Relaxed structures: Pt3Sn(111) on WO3(001) (monoclinic tungsten trioxide structure)

The metal film is strained to fit the substrate, and the learned potential PET-MAD placed it. DFT then relaxed the substrate's upper half and the film's two nearest planes, with the rest of the film rigid.

The strained film alone (48 Pt and 16 Sn atoms), relaxed in r2SCAN+rVV10:
64
Lattice="7.2767 7.4324 0 -7.2767 7.4324 0 0 0 36.0749" pbc="T T F"
Sn -0.544 6.404 23.038
Sn 5.263 7.913 23.108
Sn -4.177 10.131 23.106
Sn 1.64 11.635 23.133
Pt -1.441 3.129 23.467
Pt -5.027 6.888 23.503
Pt 2.035 7.017 23.464
Pt -1.571 10.777 23.489
Pt 0.638 1.525 23.557
Pt 1.074 4.376 23.64
Pt -2.968 5.256 23.551
Pt 4.09 5.412 23.581
Pt -2.498 8.123 23.649
Pt 0.423 9.088 23.584
Pt 3.224 9.536 23.639
Pt -0.371 13.3 23.649
Pt 3.867 7.311 25.637
Pt 0.215 11.013 25.637
Pt 2.983 3.934 25.691
Pt -1.158 4.958 25.657
Pt -0.643 7.66 25.733
Pt 6.557 7.796 25.71
Pt -4.813 8.656 25.665
Pt 2.912 11.502 25.683
Sn -3.221 6.638 25.845
Pt -2.356 2.431 25.919
Sn 0.416 2.924 25.854
Pt 1.418 6.021 25.922
Pt -6.002 6.13 25.937
Sn 1.84 8.899 25.872
Pt -2.239 9.732 25.933
Sn -1.8 12.615 25.868
Pt -0.779 2.065 28.155
Pt 1.95 2.994 28.155
Sn -2.598 3.923 28.155
Pt 0.13 4.852 28.155
Pt -4.418 5.782 28.155
Sn 2.859 5.782 28.155
Pt -1.689 6.711 28.155
Pt 5.588 6.711 28.155
Sn -6.237 7.64 28.155
Pt 1.04 7.64 28.155
Pt -3.508 8.569 28.155
Pt 3.769 8.569 28.155
Sn -0.779 9.498 28.155
Pt 1.95 10.427 28.155
Pt -2.598 11.356 28.155
Pt 0.13 12.285 28.155
Pt 0.737 1.756 30.47
Pt -1.082 3.614 30.47
Pt 1.646 4.543 30.47
Pt -2.902 5.472 30.47
Pt 4.375 5.472 30.47
Sn -0.173 6.401 30.47
Pt -4.721 7.33 30.47
Pt 2.556 7.33 30.47
Pt -1.992 8.259 30.47
Sn 5.285 8.259 30.47
Pt 0.737 9.188 30.47
Sn -3.811 10.117 30.47
Pt 3.465 10.117 30.47
Pt -1.082 11.046 30.47
Sn 1.646 11.975 30.47
Pt -0.173 13.833 30.47

The substrate's slab alone (96 O and 32 W atoms), relaxed in r2SCAN+rVV10:
128
Lattice="7.2767 7.4324 0 -7.2767 7.4324 0 0 0 36.0749" pbc="T T F"
O 2.495 3.862 5.516
O -1.732 7.724 5.5
O 5.544 7.724 5.5
O 2.495 11.294 5.516
O 0.349 3.53 7.195
W 2.249 3.606 7.164
O -6.833 7.631 7.166
W -1.467 7.596 7.158
O 0.443 7.631 7.166
W 5.81 7.596 7.158
O 0.349 10.962 7.195
W 2.249 11.039 7.164
O -1.263 5.604 7.262
O -4.841 9.203 7.266
O 2.436 9.203 7.266
O -1.263 13.036 7.262
O -1.581 1.956 7.661
O -5.284 5.554 7.687
O 1.993 5.554 7.687
O -3.275 7.247 7.718
O 4.001 7.247 7.718
O -1.582 9.389 7.661
O -3.218 3.915 7.767
O -3.219 11.347 7.767
W -1.361 3.893 7.898
W -5.13 7.356 7.901
W 2.147 7.356 7.901
W -1.361 11.325 7.898
O 1.942 3.378 9.484
O -1.122 7.292 9.467
O 6.154 7.292 9.467
O 1.942 10.81 9.484
O -1.061 4.09 9.584
O -5.382 7.621 9.588
O 1.895 7.621 9.588
O -1.061 11.522 9.584
O -1.064 1.935 11.239
O -3.168 3.466 11.165
W 2.243 3.537 11.184
O -4.784 5.518 11.187
O 2.492 5.518 11.187
W -1.348 7.587 11.164
W 5.929 7.587 11.164
O -3.206 7.716 11.188
O 4.07 7.716 11.188
O -1.064 9.367 11.239
O -3.168 10.898 11.165
W 2.243 10.969 11.184
O -1.672 5.664 11.728
W -4.99 7.246 11.736
W 2.287 7.247 11.736
O -5.231 9.245 11.741
O 2.046 9.245 11.741
O -1.672 13.096 11.728
W -1.389 3.876 11.767
O 0.48 4.001 11.773
O -6.862 7.172 11.783
O 0.415 7.172 11.783
W -1.389 11.308 11.767
O 0.48 11.433 11.773
O -1.644 3.509 13.427
O -4.668 7.055 13.41
O 2.609 7.055 13.41
O -1.644 10.941 13.427
O 2.61 3.924 13.506
O -1.642 7.81 13.523
O 5.634 7.81 13.523
O 2.61 11.356 13.506
O 0.488 3.432 15.16
W 2.36 3.556 15.167
O -1.079 5.62 15.189
W -1.319 7.62 15.197
W 5.958 7.62 15.197
O -6.724 7.692 15.15
O 0.552 7.692 15.15
O -4.637 9.2 15.204
O 2.639 9.2 15.204
O 0.488 10.864 15.16
W 2.36 10.988 15.167
O -1.079 13.052 15.189
O -1.524 1.914 15.747
W -1.272 3.897 15.747
O -5.244 5.497 15.695
O 2.032 5.497 15.695
O -3.103 7.148 15.744
O 4.174 7.148 15.744
O -1.524 9.347 15.747
W -1.272 11.329 15.747
O -3.14 3.966 15.768
W -4.961 7.276 15.769
W 2.316 7.276 15.769
O -3.14 11.398 15.768
O 2.029 3.342 17.349
O -0.926 7.241 17.345
O 6.35 7.241 17.345
O 2.029 10.774 17.349
O -0.972 4.06 17.448
O -0.972 11.492 17.448
O -5.185 7.573 17.466
O 2.091 7.573 17.466
W 2.331 3.537 19.035
W -1.175 7.514 19.031
W 6.101 7.514 19.031
W 2.331 10.969 19.035
O -1.021 1.882 19.237
O -3.087 3.521 19.162
O -3.031 7.621 19.218
O 4.246 7.621 19.218
O -1.021 9.314 19.237
O -3.087 10.953 19.162
O -4.724 5.477 19.276
O 2.552 5.477 19.276
O 0.621 3.906 19.738
O -1.466 5.665 19.672
O -5.043 9.262 19.67
O 2.234 9.262 19.67
O 0.621 11.338 19.738
O -1.466 13.097 19.672
W -1.279 3.833 19.767
O -6.749 7.236 19.767
O 0.527 7.236 19.767
W -4.838 7.266 19.776
W 2.439 7.266 19.776
W -1.279 11.265 19.767
O -1.527 3.564 21.413
O -4.573 7.142 21.435
O 2.704 7.142 21.435
O -1.527 10.996 21.413

The strained film alone (48 Pt and 16 Sn atoms), relaxed in r2SCAN+rVV10:
64
Lattice="7.2767 7.4324 0 -7.2767 7.4324 0 0 0 36.0749" pbc="T T F"
Sn -1.145 4.91 22.787
Sn 4.313 6.768 22.787
Sn -4.783 8.626 22.787
Sn 0.675 10.484 22.787
Pt 0.072 0.14 23.206
Pt -3.567 3.856 23.206
Pt 1.891 5.714 23.206
Pt -1.748 9.43 23.206
Pt 0.638 3.094 23.301
Pt 3.5 3.638 23.254
Pt -3 6.81 23.301
Pt -0.138 7.354 23.254
Pt 2.458 8.668 23.301
Pt 5.32 9.213 23.254
Pt -1.181 12.384 23.301
Pt 1.681 12.929 23.254
Sn -0.17 1.605 25.48
Pt 2.384 2.561 25.497
Pt -1.876 3.514 25.487
Sn -3.808 5.321 25.48
Pt 3.582 5.372 25.487
Pt -1.254 6.277 25.497
Pt -5.514 7.23 25.487
Sn 1.649 7.179 25.48
Pt 4.204 8.135 25.497
Pt -0.057 9.088 25.487
Sn -1.989 10.895 25.48
Pt 0.565 11.851 25.497
Pt 0.76 4.609 25.598
Pt 6.218 6.467 25.598
Pt -2.878 8.325 25.598
Pt 2.579 10.183 25.598
Pt 1.383 1.541 27.861
Pt -0.436 3.399 27.861
Sn 2.293 4.329 27.861
Pt -2.256 5.258 27.861
Pt 5.021 5.258 27.861
Pt 0.473 6.187 27.861
Pt -4.075 7.116 27.861
Pt 3.202 7.116 27.861
Sn -1.346 8.045 27.861
Pt 5.931 8.045 27.861
Pt 1.383 8.974 27.861
Pt -3.165 9.903 27.861
Sn 4.112 9.903 27.861
Pt -0.436 10.832 27.861
Pt 2.292 11.761 27.861
Sn 0.473 13.619 27.861
Pt 0.17 0.303 30.176
Pt -1.649 2.161 30.176
Pt 1.08 3.09 30.176
Pt -3.468 4.019 30.176
Pt 3.808 4.019 30.176
Sn -0.74 4.948 30.176
Pt -5.287 5.877 30.176
Pt 1.989 5.877 30.176
Pt -2.559 6.806 30.176
Sn 4.718 6.806 30.176
Pt 0.17 7.735 30.176
Sn -4.378 8.664 30.176
Pt 2.899 8.664 30.176
Pt -1.649 9.593 30.176
Sn 1.08 10.522 30.176
Pt -0.74 12.38 30.176
